Relaxed point defects in Al3As2Se2Li (P-4m2)

Each is one defect in a periodic cell, named by the atoms that it adds and removes. Nearby atoms may have rearranged, and its site needn't be the most stable one. Unless it was free, the lattice is the bulk crystal's, which may come from another functional.

Ge in place of one As atom (Al24As15GeLi8Se16, charge +1), relaxed in r2SCAN+rVV10:
64
Lattice="7.9187 7.9187 0 -7.9187 7.9187 0 0 0 11.601" pbc="T T T"
Al -3.915 3.941 0.03
Al 0.018 7.875 0.007
Al 3.99 7.945 0.014
Al 0.191 3.936 0.115
As -3.83 9.976 1.329
As -0.101 13.742 1.345
As -3.94 5.962 1.403
As 3.956 5.969 1.428
As 0.012 9.854 1.434
As 0 5.923 1.506
As 3.971 9.906 1.479
Ge -0.029 1.646 1.707
Al 2.166 2.479 2.677
Al 1.907 13.885 2.651
Al -2.019 5.898 2.899
Al 5.906 5.905 2.878
Al 1.999 6.118 2.885
Al -1.95 9.889 2.867
Al 1.97 9.998 2.863
Al 5.849 9.84 3.039
Se -6.444 8.266 3.632
Se 1.964 12.036 4.21
Se -2.022 3.961 4.344
Se 2.021 4.173 4.31
Se -2.128 7.904 4.255
Se 1.9 8.059 4.296
Se -1.967 11.842 4.266
Se 5.776 7.811 4.365
Li -0.007 3.974 5.819
Li -0.119 7.904 5.807
Li 7.838 7.969 5.763
Li -3.91 11.867 5.834
Li 0.013 11.889 5.803
Li 3.887 11.87 5.828
Li -4.054 7.853 5.851
Li 3.817 7.902 5.894
Se 0.039 1.993 7.347
Se -3.957 9.854 7.32
Se 0.05 9.89 7.328
Se 0.091 13.894 7.308
Se -3.88 5.868 7.418
Se 0.048 5.933 7.383
Se 3.987 5.909 7.364
Se 4 9.903 7.377
Al -5.914 9.866 8.746
Al -1.947 9.855 8.694
Al -1.911 13.869 8.692
Al -1.932 1.967 8.758
Al -5.892 5.901 8.765
Al -1.887 5.884 8.823
Al 2.022 5.93 8.771
Al 2.01 9.869 8.756
As 5.946 7.902 10.146
As -1.916 11.865 10.062
As 2.056 3.927 10.177
As -5.919 7.889 10.164
As -1.948 7.907 10.17
As 2.005 7.899 10.195
As 2.034 11.84 10.184
As -1.855 3.874 10.298
Al 0.005 11.776 11.541
Al -3.843 11.952 11.53
Al -3.942 7.933 11.575
Al 0.001 15.739 11.556

Ge in place of one As atom (Al48As31GeLi16Se32, charge -1), relaxed in r2SCAN+rVV10:
128
Lattice="-15.8375 0 0 0 -15.8375 0 -7.9187 -7.9187 11.601" pbc="T T T"
Al -15.835 -15.799 0.032
Al -11.889 -15.824 0.007
Al -3.943 -15.824 0.007
Al -15.836 -11.914 0.035
Al -11.89 -11.891 0.008
Al -3.944 -11.891 0.008
Al -15.837 -7.922 0.009
Al -11.879 -7.924 0.005
Al -7.918 -7.919 -0.001
Al -3.956 -7.924 0.004
Al -15.837 -3.956 0.009
Al -11.879 -3.953 0.004
Al -7.918 -3.958 -0.001
Al -3.956 -3.954 0.003
Ge -15.839 -13.859 1.446
As -7.918 -13.858 1.425
As -15.836 -9.888 1.429
As -11.884 -9.903 1.436
As -7.918 -9.898 1.431
As -3.952 -9.902 1.436
As -15.838 -5.939 1.427
As -11.881 -5.94 1.432
As -7.918 -5.94 1.432
As -3.956 -5.939 1.431
As -15.838 -1.99 1.427
As -11.885 -1.977 1.436
As -7.919 -1.981 1.431
As -3.953 -1.978 1.435
As -11.874 -13.859 1.452
As -3.963 -13.859 1.454
Al -9.895 -13.862 2.842
Al -5.94 -13.862 2.843
Al -17.775 -13.861 2.853
Al -13.899 -13.862 2.852
Al -13.869 -9.914 2.867
Al -9.902 -9.905 2.852
Al -5.932 -9.905 2.851
Al -1.965 -9.915 2.866
Al -13.864 -5.942 2.856
Al -9.901 -5.943 2.853
Al -5.935 -5.943 2.853
Al -1.974 -5.943 2.856
Al -13.872 -1.97 2.866
Al -9.904 -1.981 2.851
Al -5.934 -1.982 2.851
Al -1.967 -1.97 2.865
Se -9.891 -15.842 4.248
Se -5.948 -15.843 4.248
Se -9.886 -11.885 4.248
Se -5.944 -11.884 4.249
Se -5.936 -7.924 4.25
Se -9.898 -3.966 4.249
Se -17.849 -15.86 4.281
Se -13.83 -15.862 4.283
Se -17.844 -11.865 4.281
Se -13.825 -11.866 4.282
Se -17.817 -7.919 4.252
Se -13.854 -7.918 4.253
Se -9.897 -7.924 4.25
Se -17.818 -3.969 4.251
Se -13.855 -3.97 4.252
Se -5.937 -3.966 4.25
Li -19.792 -19.792 5.804
Li -15.836 -19.791 5.801
Li -11.879 -19.792 5.804
Li -7.917 -19.793 5.806
Li -15.839 -15.837 5.786
Li -11.862 -15.831 5.806
Li -7.918 -15.833 5.801
Li -3.977 -15.831 5.806
Li -15.833 -11.866 5.786
Li -11.856 -11.873 5.806
Li -7.914 -11.873 5.801
Li -3.971 -11.872 5.806
Li -19.792 -7.912 5.805
Li -15.835 -7.911 5.801
Li -11.877 -7.911 5.804
Li -7.916 -7.911 5.806
Se -19.799 -17.808 7.347
Se -11.89 -17.808 7.345
Se -7.925 -17.81 7.35
Se -15.844 -13.853 7.348
Se -19.796 -9.899 7.349
Se -11.887 -9.9 7.346
Se -7.923 -9.899 7.348
Se -15.844 -17.812 7.355
Se -19.808 -13.854 7.357
Se -11.878 -13.854 7.356
Se -7.924 -13.855 7.351
Se -15.841 -9.895 7.355
Se -19.802 -5.935 7.356
Se -15.843 -5.934 7.357
Se -11.883 -5.935 7.356
Se -7.924 -5.936 7.356
Al -21.775 -17.824 8.747
Al -17.823 -17.819 8.747
Al -13.861 -17.82 8.747
Al -9.91 -17.825 8.746
Al -17.82 -13.855 8.745
Al -13.863 -13.856 8.745
Al -21.773 -9.888 8.746
Al -17.819 -9.891 8.748
Al -13.859 -9.892 8.748
Al -9.908 -9.888 8.746
Al -21.781 -21.774 8.766
Al -17.822 -21.773 8.751
Al -13.858 -21.774 8.751
Al -9.899 -21.775 8.767
Al -21.783 -13.856 8.758
Al -9.899 -13.857 8.757
As -21.78 -19.784 10.168
As -17.822 -19.795 10.176
As -13.85 -19.795 10.175
As -9.894 -19.784 10.168
As -21.776 -15.84 10.172
As -17.818 -15.837 10.17
As -13.857 -15.837 10.17
As -9.899 -15.84 10.171
As -21.775 -11.873 10.171
As -17.818 -11.875 10.17
As -13.857 -11.876 10.169
As -9.899 -11.874 10.17
As -21.779 -7.929 10.167
As -17.821 -7.916 10.175
As -13.851 -7.917 10.175
As -9.893 -7.929 10.167
Al -15.835 -19.797 11.597
Al -15.835 -7.917 11.597

Ge in place of one As atom (Al48As31GeLi16Se32, atomic moments summing to 0.5 μB), relaxed in r2SCAN+rVV10:
128
Lattice="-15.8375 0 0 0 -15.8375 0 -7.9187 -7.9187 11.601" pbc="T T T"
Al -11.912 -15.817 0.028
Al -7.937 -15.837 0.01
Al -11.883 -11.87 0.014
Al -7.912 -11.876 0.006
Al -3.937 -11.891 0.004
Al -15.829 -7.916 0.005
Al -11.877 -7.91 0.01
Al -7.915 -7.917 0.007
Al -3.953 -7.929 0.005
Al -7.927 -3.958 0.01
Al -3.968 -3.97 0.009
Al -0.012 -3.956 0.012
Al -11.888 -3.946 0.016
Al -3.978 -0.018 0
As -7.912 -13.856 1.438
As -3.93 -13.88 1.436
Ge -15.795 -13.833 1.414
As -15.819 -9.9 1.428
As -11.875 -9.89 1.443
As -7.91 -9.898 1.438
As -3.948 -9.913 1.433
As -3.961 -5.953 1.439
As -15.839 -5.939 1.44
As -11.881 -5.93 1.441
As -7.92 -5.939 1.439
As -15.852 -1.979 1.447
As -11.892 -1.967 1.447
As -7.928 -1.98 1.441
As -3.966 -1.994 1.441
As -11.904 -13.84 1.463
Al -1.962 -9.933 2.845
Al -13.869 -17.794 2.874
Al -17.796 -13.964 2.902
Al -9.899 -13.853 2.865
Al -5.924 -13.868 2.862
Al -13.886 -13.805 2.944
Al -13.851 -9.884 2.872
Al -9.89 -9.895 2.86
Al -5.927 -9.908 2.856
Al -5.94 -5.95 2.862
Al -1.981 -5.973 2.862
Al -13.859 -5.925 2.864
Al -9.899 -5.936 2.862
Al -9.907 -1.976 2.864
Al -5.945 -1.992 2.862
Al -1.99 -2.028 2.871
Se -17.782 -11.926 4.236
Se -17.821 -15.916 4.306
Se -13.842 -15.834 4.293
Se -9.893 -15.833 4.259
Se -5.932 -15.845 4.256
Se -9.872 -11.876 4.258
Se -5.906 -11.889 4.254
Se -13.822 -11.822 4.322
Se -17.814 -7.96 4.252
Se -13.857 -7.901 4.262
Se -9.893 -7.918 4.257
Se -5.932 -7.933 4.256
Se -17.822 -4.004 4.266
Se -9.9 -3.957 4.259
Se -5.94 -3.971 4.258
Se -13.863 -3.948 4.259
Li -19.795 -19.793 5.812
Li -15.833 -19.793 5.812
Li -11.878 -19.779 5.803
Li -7.914 -19.782 5.808
Li -19.808 -15.818 5.828
Li -15.816 -15.842 5.83
Li -11.858 -15.824 5.821
Li -7.91 -15.815 5.809
Li -19.763 -11.863 5.81
Li -15.83 -11.86 5.823
Li -11.829 -11.866 5.827
Li -7.887 -11.865 5.806
Li -19.784 -7.912 5.803
Li -15.834 -7.911 5.808
Li -11.871 -7.905 5.803
Li -7.909 -7.905 5.804
Se -19.783 -17.806 7.346
Se -7.917 -17.8 7.349
Se -11.91 -9.892 7.349
Se -11.899 -5.929 7.35
Se -15.838 -17.825 7.371
Se -11.884 -17.807 7.354
Se -15.847 -13.853 7.36
Se -11.884 -13.851 7.366
Se -19.802 -13.837 7.363
Se -7.925 -13.841 7.362
Se -19.819 -9.884 7.369
Se -15.868 -9.887 7.369
Se -7.938 -9.889 7.355
Se -19.81 -5.941 7.359
Se -15.857 -5.939 7.364
Se -7.932 -5.932 7.355
Al -9.915 -21.767 8.744
Al -21.764 -17.791 8.732
Al -9.9 -17.812 8.742
Al -9.929 -9.91 8.735
Al -21.79 -21.767 8.754
Al -17.834 -21.77 8.76
Al -13.871 -21.778 8.752
Al -17.818 -17.811 8.76
Al -13.854 -17.823 8.759
Al -13.866 -13.86 8.757
Al -9.903 -13.857 8.759
Al -21.782 -13.839 8.758
Al -17.821 -13.848 8.76
Al -21.804 -9.883 8.762
Al -17.841 -9.884 8.769
Al -13.88 -9.902 8.755
As -21.749 -19.766 10.141
As -9.945 -7.931 10.138
As -17.818 -19.792 10.185
As -13.847 -19.805 10.183
As -9.888 -19.787 10.163
As -21.772 -15.823 10.172
As -17.817 -15.83 10.18
As -13.854 -15.842 10.178
As -9.892 -15.839 10.177
As -21.788 -11.862 10.185
As -17.83 -11.869 10.184
As -13.867 -11.881 10.179
As -9.908 -11.876 10.178
As -21.813 -7.9 10.196
As -17.848 -7.905 10.194
As -13.881 -7.922 10.176
Al -23.718 -19.796 11.569
Al -8.007 -7.923 11.599
